Relaxed structures: Pnma LaInO3(001) on P-4m2 AlInAs2(100) [zincblende (110)]

1 cell of LaInO3(001) on 2 of AlInAs2(100), with [100] along [001]; the film is strained by +0.6% and −0.7% in the plane and +0.0% along its normal. The learned potential PET-MAD placed the film on the substrate, for up to three pairs of terminations. DFT then relaxed up to 6 Å on each side of the interface, with the rest of the substrate held and the rest of the film rigid, and the same atoms of each slab alone.

The interface (12 Al, 24 As, 26 In, 14 La and 42 O atoms), relaxed in r2SCAN+rVV10:
118
Lattice="0 5.8982 0 -8.2796 0 0 0 0 57.6" pbc="T T F"
As -6.212 4.077 7.165
As -2.072 4.077 7.165
In -4.142 5.458 7.82
In -0.002 5.458 7.82
Al -6.208 2.947 9.347
Al -2.068 2.947 9.347
As -8.278 1.599 9.411
As -4.139 1.599 9.411
As -6.206 4.267 11.469
As -2.066 4.267 11.469
In -8.275 5.884 11.507
In -4.136 5.884 11.507
As -4.14 1.601 13.552
As 0 1.601 13.552
Al -6.21 2.949 13.552
Al -2.07 2.949 13.552
In -4.14 0 15.622
In 0 0 15.622
As -6.21 4.297 15.622
As -2.07 4.297 15.622
As -4.14 1.601 17.692
As 0 1.601 17.692
Al -6.21 2.949 17.692
Al -2.07 2.949 17.692
In -4.14 0 19.762
In 0 0 19.762
As -6.21 4.297 19.762
As -2.07 4.297 19.762
As -4.14 1.601 21.832
As 0 1.601 21.832
Al -6.21 2.949 21.832
Al -2.07 2.949 21.832
In -4.14 0 23.902
In 0 0 23.902
As -6.21 4.297 23.902
As -2.07 4.297 23.902
Al -6.215 2.907 25.937
As -4.12 1.6 25.984
As -0.029 1.611 25.955
Al -2.07 2.975 25.98
As -6.222 4.343 27.901
In -4.147 5.856 28.018
In -0.028 5.864 27.965
As -2.071 4.224 28.106
Al -1.896 2.604 30.027
As -7.909 1.558 30.084
Al -6.606 3.669 30.19
As -3.67 0.987 30.31
O -5.163 4.117 31.105
O -7.752 4.488 31.353
O -2.011 3.215 31.715
In -4.152 2.706 32.297
La -1.887 5.467 32.423
La -6.079 5.881 32.381
In -8.179 2.706 32.504
O -6.146 2.311 33.164
O -3.506 0.987 33.584
O -0.469 0.976 33.639
O -3.59 3.951 33.99
O -0.44 3.883 34.184
O -6.139 5.364 34.664
La -2.077 2.418 35.17
In -8.219 5.644 35.322
In -4.045 5.638 35.264
La -6.139 2.991 35.41
O -2 5.893 35.953
O -4.53 1.527 36.397
O -7.663 1.488 36.451
O -7.69 4.455 37.025
O -4.55 4.465 37.029
O -1.986 2.937 37.499
La -6.114 0.052 38.059
In -8.191 2.68 38.148
In -4.051 2.682 38.148
La -1.988 5.311 38.241
O -6.116 2.426 38.798
O -3.557 0.898 39.269
O -0.413 0.908 39.275
O -3.554 3.848 39.889
O -0.41 3.856 39.887
O -6.117 5.377 40.361
La -1.986 2.361 40.92
In -8.192 5.628 41.012
In -4.052 5.63 41.012
La -6.114 3.001 41.099
O -1.987 5.884 41.662
O -7.693 1.507 42.134
O -4.546 1.517 42.13
O -7.69 4.455 42.75
O -4.55 4.465 42.754
O -1.986 2.937 43.223
La -6.114 0.052 43.784
In -8.191 2.68 43.873
In -4.051 2.682 43.873
La -1.988 5.311 43.965
O -6.116 2.426 44.523
O -3.557 0.898 44.994
O -0.413 0.908 45
O -3.515 3.875 45.592
O -0.448 3.876 45.593
O -6.123 5.356 46.098
La -1.98 2.356 46.626
In -8.182 5.611 46.742
In -4.063 5.609 46.744
La -6.123 3.003 46.866
O -1.983 0.014 47.39
O -7.831 1.584 47.684
O -4.416 1.584 47.679
O -7.732 4.444 48.523
O -4.521 4.44 48.519
O -1.984 3.042 49.266
In -8.179 2.58 49.538
In -4.065 2.578 49.534
La -6.121 0.055 49.694
La -1.976 5.541 49.663
O -6.122 2.469 49.975
O -3.868 0.695 50.445
O -0.092 0.699 50.452

The strained slab of Pnma LaInO3(001) alone (14 In, 14 La and 42 O atoms), relaxed in r2SCAN+rVV10:
70
Lattice="0 5.8982 0 -8.2796 0 0 0 0 32" pbc="T T F"
O -8.008 4.668 6.566
O -4.236 4.668 6.567
O -1.982 2.894 6.987
La -1.98 5.321 7.337
La -6.122 5.717 7.335
In -8.21 2.782 7.476
In -4.034 2.783 7.476
O -6.123 2.3 7.727
O -3.583 0.918 8.486
O -0.382 0.918 8.489
O -3.689 3.761 9.325
O -0.28 3.764 9.323
O -6.122 5.342 9.622
La -1.983 2.355 10.17
In -8.195 5.634 10.266
In -4.049 5.635 10.262
La -6.123 2.982 10.378
O -1.983 5.886 10.889
O -7.668 1.481 11.408
O -4.574 1.484 11.405
O -7.691 4.447 12.012
O -4.55 4.456 12.016
O -1.986 2.929 12.486
La -6.114 0.044 13.046
In -8.191 2.672 13.136
In -4.051 2.674 13.135
La -1.988 5.302 13.228
O -6.116 2.417 13.786
O -3.557 0.889 14.256
O -0.413 0.9 14.262
O -3.554 3.84 14.876
O -0.41 3.847 14.874
O -6.117 5.368 15.348
La -1.987 2.352 15.907
In -8.192 5.62 15.999
In -4.052 5.622 15.999
La -6.114 2.993 16.087
O -1.987 5.876 16.649
O -7.693 1.498 17.121
O -4.546 1.509 17.117
O -7.691 4.447 17.737
O -4.55 4.456 17.741
O -1.986 2.929 18.21
La -6.114 0.044 18.771
In -8.191 2.672 18.86
In -4.051 2.674 18.86
La -1.988 5.302 18.953
O -6.116 2.417 19.51
O -3.557 0.889 19.981
O -0.413 0.9 19.987
O -3.515 3.866 20.579
O -0.448 3.867 20.579
O -6.123 5.347 21.085
La -1.98 2.347 21.613
In -8.182 5.602 21.729
In -4.063 5.601 21.731
La -6.123 2.995 21.853
O -1.983 0.005 22.377
O -7.831 1.576 22.671
O -4.416 1.575 22.666
O -7.732 4.435 23.51
O -4.522 4.431 23.506
O -1.984 3.034 24.253
In -8.179 2.571 24.525
In -4.065 2.57 24.521
La -6.121 0.046 24.681
La -1.976 5.532 24.65
O -6.122 2.46 24.962
O -3.868 0.686 25.432
O -0.093 0.691 25.439

The interface (12 Al, 24 As, 26 In, 14 La and 42 O atoms), relaxed in r2SCAN+rVV10:
118
Lattice="0 5.8982 0 -8.2796 0 0 0 0 57.6" pbc="T T F"
As -4.144 1.471 7.004
As -0.004 1.471 7.004
Al -6.213 2.555 7.747
Al -2.074 2.555 7.747
In -8.278 0.035 9.235
In -4.138 0.035 9.235
As -6.209 4.321 9.414
As -2.07 4.321 9.414
As -4.14 1.577 11.401
As 0 1.577 11.401
Al -6.21 2.933 11.456
Al -2.07 2.933 11.456
In -4.14 0 13.499
In 0 0 13.499
As -6.21 4.297 13.499
As -2.07 4.297 13.499
As -4.14 1.601 15.569
As 0 1.601 15.569
Al -6.21 2.949 15.569
Al -2.07 2.949 15.569
In -4.14 0 17.639
In 0 0 17.639
As -6.21 4.297 17.639
As -2.07 4.297 17.639
As -4.14 1.601 19.709
As 0 1.601 19.709
Al -6.21 2.949 19.709
Al -2.07 2.949 19.709
In -4.14 0 21.779
In 0 0 21.779
As -6.21 4.297 21.779
As -2.07 4.297 21.779
As -4.14 1.601 23.849
As 0 1.601 23.849
Al -6.21 2.949 23.849
Al -2.07 2.949 23.849
As -6.247 4.277 25.933
As -2.038 4.329 25.89
In -4.166 5.845 25.877
In -8.257 0.055 25.962
As -4.155 1.633 27.866
Al -2.097 2.942 27.919
Al -6.195 2.975 28.048
As -0.006 1.628 28.098
In -3.993 0.085 29.903
In -0.081 5.599 29.883
As -2.16 4.061 30.052
As -6.084 4.343 30.079
O -3.006 1.133 31.463
O -6.215 1.502 31.748
O -0.262 0.031 32.042
La -0.094 2.447 32.263
La -4.421 2.692 32.513
In -6.41 5.546 32.685
In -2.306 5.468 32.684
O -4.376 5.055 33.207
O -1.766 3.58 33.591
O -6.98 3.676 33.658
O -6.812 0.584 34.533
O -1.96 0.58 34.485
O -4.38 2.228 34.797
In -6.462 2.471 35.449
In -2.283 2.469 35.419
La -0.24 5.115 35.401
La -4.375 5.743 35.583
O -0.235 2.734 36.092
O -5.94 4.217 36.599
O -2.785 4.227 36.578
O -5.934 1.301 37.199
O -2.794 1.31 37.203
O -0.23 5.681 37.673
La -4.358 2.796 38.234
In -6.435 5.424 38.323
In -2.295 5.426 38.322
La -0.232 2.157 38.415
O -4.36 5.17 38.973
O -1.801 3.642 39.443
O -6.937 3.652 39.449
O -6.934 0.702 40.061
O -1.798 0.694 40.064
O -4.361 2.223 40.535
La -0.231 5.104 41.094
In -6.436 2.474 41.187
In -2.296 2.476 41.186
La -4.358 5.745 41.274
O -0.231 2.73 41.836
O -5.937 4.251 42.308
O -2.79 4.261 42.304
O -5.934 1.301 42.924
O -2.794 1.31 42.928
O -0.23 5.681 43.398
La -4.358 2.796 43.958
In -6.435 5.424 44.047
In -2.295 5.426 44.047
La -0.232 2.157 44.14
O -4.36 5.17 44.697
O -1.801 3.642 45.168
O -6.937 3.652 45.174
O -6.972 0.721 45.767
O -1.759 0.721 45.766
O -4.367 2.202 46.272
La -0.224 5.099 46.8
In -6.426 2.457 46.916
In -2.307 2.455 46.918
La -4.367 5.747 47.041
O -0.227 2.758 47.564
O -6.075 4.328 47.858
O -2.66 4.328 47.853
O -5.976 1.29 48.698
O -2.766 1.286 48.693
O -0.229 5.786 49.44
In -6.423 5.324 49.712
In -2.309 5.322 49.708
La -0.22 2.387 49.837
La -4.365 2.799 49.868
O -4.367 5.213 50.15
O -6.616 3.443 50.626
O -2.112 3.439 50.619
